Relaxed crystal structures

Co2MnSn (Fm-3m), relaxed in PBE:
{"group": "Fm-3m", "cell": {"a": 5.987}, "sites": [["Mn", "4a", 0, 0, 0], ["Sn", "4b", 0.5, 0.5, 0.5], ["Co", "8c", 0.25, 0.25, 0.25]]}
